Relaxed structures from a DFT study of these cases:
- rutile TiO2 with 2 W for Ti and 1 Ti vacancy in 8 formula units; lowest arrangement found, stress-free
- anatase TiO2 with 2 W for Ti and 1 Ti vacancy in 8 formula units; lowest arrangement found, stress-free
- α-PbO2-type TiO2 with 2 W for Ti and 1 Ti vacancy in 8 formula units; lowest arrangement found, stress-free

They can include metastable forms, forms that only their symmetry keeps from distorting, and reference structures, such as a clean host or a free molecule. Many lattices were held, and may come from another functional. Learned potentials proposed many of the starting structures, and made any amorphous part.

A crystal, started in the rutile structure (Ti5W2O16), relaxed in PBEsol with the lattice free:
{"group": "C2/m", "cell": {"a": 13.485, "b": 6.582, "c": 6.557, "beta": 118.95}, "sites": [["O", "4i", 0.002, 0, 0.195], ["O", "4i", 0.0047, 0.5, 0.3188], ["O", "4i", 0.2477, 0, 0.4497], ["O", "4i", 0.2492, 0, 0.0455], ["O", "8j", 0.1248, 0.1921, 0.6286], ["O", "8j", 0.1415, 0.2906, 0.14], ["Ti", "2c", 0, 0, 0.5], ["Ti", "4i", 0.1137, 0.5, 0.6347], ["Ti", "4i", 0.1231, 0, 0.104], ["W", "4i", 0.2391, 0.5, 0.255]]}

A crystal, started in the rutile structure (Ti5W2O16), relaxed in r2SCAN+rVV10 with the lattice free:
{"group": "C2/m", "cell": {"a": 13.476, "b": 6.571, "c": 6.537, "beta": 118.82}, "sites": [["O", "4i", 0.0017, 0, 0.195], ["O", "4i", 0.0042, 0.5, 0.3173], ["O", "4i", 0.248, 0, 0.4499], ["O", "4i", 0.2491, 0, 0.045], ["O", "8j", 0.1254, 0.192, 0.6287], ["O", "8j", 0.1403, 0.2914, 0.1391], ["Ti", "2c", 0, 0, 0.5], ["Ti", "4i", 0.1137, 0.5, 0.6332], ["Ti", "4i", 0.1231, 0, 0.105], ["W", "4i", 0.2379, 0.5, 0.253]]}

A crystal, started in the rutile structure (Ti5W2O16), relaxed in LDA with the lattice free:
{"group": "C2/m", "cell": {"a": 13.358, "b": 6.536, "c": 6.483, "beta": 118.85}, "sites": [["O", "4i", 0.0019, 0, 0.1959], ["O", "4i", 0.004, 0.5, 0.3166], ["O", "4i", 0.2477, 0, 0.4489], ["O", "4i", 0.249, 0, 0.0449], ["O", "8j", 0.1251, 0.1928, 0.6281], ["O", "8j", 0.14, 0.29, 0.1392], ["Ti", "2c", 0, 0, 0.5], ["Ti", "4i", 0.1141, 0.5, 0.6301], ["Ti", "4i", 0.1229, 0, 0.1092], ["W", "4i", 0.2385, 0.5, 0.2502]]}

A crystal, started in the columbite structure (16 O, 5 Ti and 2 W atoms), loosely relaxed in PBEsol with the lattice free:
23
Lattice="0.0121 0.0098 4.9241 4.5645 5.5944 0.0221 -4.5859 5.612 -0.0002" pbc="T T T"
O -0.91 5.041 0.346
O -1.186 1.935 0.371
O 3.524 4.94 0.426
O -1.254 7.748 0.409
Ti 2.272 3.819 1.215
Ti -0.088 6.401 1.177
W 0.039 0.938 1.265
O 1.213 2.136 2.036
O 1.066 4.912 2.064
O -3.684 5.053 2.095
O 1.255 7.565 2.14
O -1.042 6.302 2.875
O 3.497 6.332 2.875
O -1.277 9.068 2.86
O -1.117 3.392 3.098
Ti -0.059 10.292 3.627
Ti 0.03 4.657 3.749
W 2.152 7.746 3.668
Ti -2.166 7.482 3.754
O 1.128 9.066 4.397
O 1.299 3.483 4.543
O 1.149 6.351 4.542
O -3.503 6.305 4.564

A crystal, started in the columbite structure (Ti5W2O16), loosely relaxed in PBEsol with the lattice free:
{"group": "C2", "cell": {"a": 9.145, "b": 11.189, "c": 4.897, "beta": 90.54}, "sites": [["O", "4c", 0.1097, 0.066, 0.3278], ["O", "4c", 0.1154, 0.9466, 0.8365], ["O", "4c", 0.1208, 0.5809, 0.3197], ["O", "4c", 0.1242, 0.4561, 0.8606], ["O", "4c", 0.1311, 0.7, 0.8318], ["O", "4c", 0.1352, 0.2028, 0.8309], ["O", "4c", 0.1373, 0.8212, 0.3325], ["O", "4c", 0.1449, 0.3119, 0.3125], ["Ti", "2a", 0, 0.0992, 0], ["Ti", "2a", 0, 0.5936, 0], ["Ti", "2b", 0, 0.9214, 0.5], ["Ti", "4c", 0.2429, 0.6672, 0.5095], ["W", "4c", 0.2377, 0.3452, 0.0055]]}

A crystal, started in the columbite structure (16 O, 5 Ti and 2 W atoms), loosely relaxed in PBEsol with the lattice free:
23
Lattice="0.0038 -0.0136 4.9031 4.5648 5.5838 -0.0116 -4.6104 5.6217 -0.0188" pbc="T T T"
O -1.212 1.99 0.362
O 3.533 4.901 0.383
O -0.925 5.013 0.381
O -1.245 7.736 0.417
W -0.009 6.544 1.126
Ti 2.212 3.8 1.199
Ti -0.086 0.987 1.265
O 1.042 4.921 2.035
O 1.274 2.141 2.064
O -3.663 5.027 2.105
O 1.136 7.525 2.094
O -1.103 6.261 2.828
O 3.477 6.252 2.843
O -1.276 9.095 2.854
O -1.153 3.415 2.988
Ti -2.38 7.415 3.608
Ti 2.432 7.635 3.645
W 0.042 10.222 3.602
Ti -0.076 4.628 3.731
O 1.101 9.001 4.31
O 1.284 3.429 4.519
O -3.557 6.241 4.478
O 1.062 6.317 4.527

A crystal, started in the columbite structure (16 O, 5 Ti and 2 W atoms), relaxed in PBEsol with the lattice free:
23
Lattice="-0.0152 -0.0113 4.9217 4.6496 5.6702 -0.0266 -4.5004 5.5467 0.0015" pbc="T T T"
O 3.596 4.908 0.413
O -1.023 4.878 0.465
O -1.114 7.651 0.477
O -1.143 2.12 0.649
W -2.175 3.562 1.153
Ti 2.412 3.779 1.246
Ti 0.038 0.853 1.332
W 0.188 6.549 1.275
O 1.271 7.784 1.95
O 1.292 2.082 2.107
O -3.388 4.749 2.102
O 1.123 4.94 2.101
O -1.14 3.598 2.839
O 3.746 6.176 2.806
O -0.911 6.245 2.901
O -1.141 9.009 2.873
Ti 0.018 10.287 3.611
Ti 0.058 4.558 3.71
Ti -2.304 7.348 3.71
O -3.432 6.209 4.545
O 1.308 3.408 4.57
O 1.372 9.242 4.606
O 1.008 6.113 4.681

A crystal, started in the columbite structure (16 O, 5 Ti and 2 W atoms), loosely relaxed in r2SCAN+rVV10 with the lattice free:
23
Lattice="-0.0147 -0.0131 4.9167 4.6359 5.6604 -0.0282 -4.4934 5.5423 -0.0011" pbc="T T T"
O 3.583 4.908 0.411
O -1.029 4.874 0.458
O -1.105 7.644 0.472
O -1.145 2.129 0.63
W -2.18 3.57 1.142
Ti 2.4 3.769 1.243
Ti 0.02 0.868 1.324
W 0.201 6.552 1.273
O 1.272 7.774 1.972
O 1.288 2.085 2.104
O -3.372 4.752 2.101
O 1.121 4.934 2.097
O -1.134 3.568 2.839
O 3.719 6.163 2.796
O -0.911 6.227 2.892
O -1.136 8.991 2.867
Ti 0.009 10.279 3.607
Ti 0.048 4.544 3.695
Ti -2.299 7.334 3.702
O -3.425 6.192 4.539
O 1.301 3.396 4.567
O 1.351 9.198 4.603
O 1.018 6.111 4.684

A crystal, started in the columbite structure (16 O, 5 Ti and 2 W atoms), loosely relaxed in LDA with the lattice free:
23
Lattice="-0.0125 -0.0123 4.8802 4.5937 5.6045 -0.0252 -4.4686 5.5007 -0.0022" pbc="T T T"
O 3.552 4.853 0.418
O -1.014 4.844 0.461
O -1.117 7.579 0.464
O -1.135 2.097 0.622
W -2.163 3.519 1.145
Ti 2.375 3.719 1.248
Ti 0.03 0.83 1.319
W 0.175 6.475 1.258
O 1.25 7.709 1.947
O 1.28 2.069 2.078
O -3.372 4.721 2.078
O 1.105 4.887 2.084
O -1.14 3.562 2.813
O 3.682 6.118 2.786
O -0.914 6.18 2.877
O -1.147 8.911 2.857
Ti 0.003 10.197 3.589
Ti 0.057 4.513 3.689
Ti -2.285 7.284 3.67
O 1.287 3.368 4.534
O -3.413 6.147 4.498
O 1.008 6.054 4.628
O 1.336 9.146 4.558
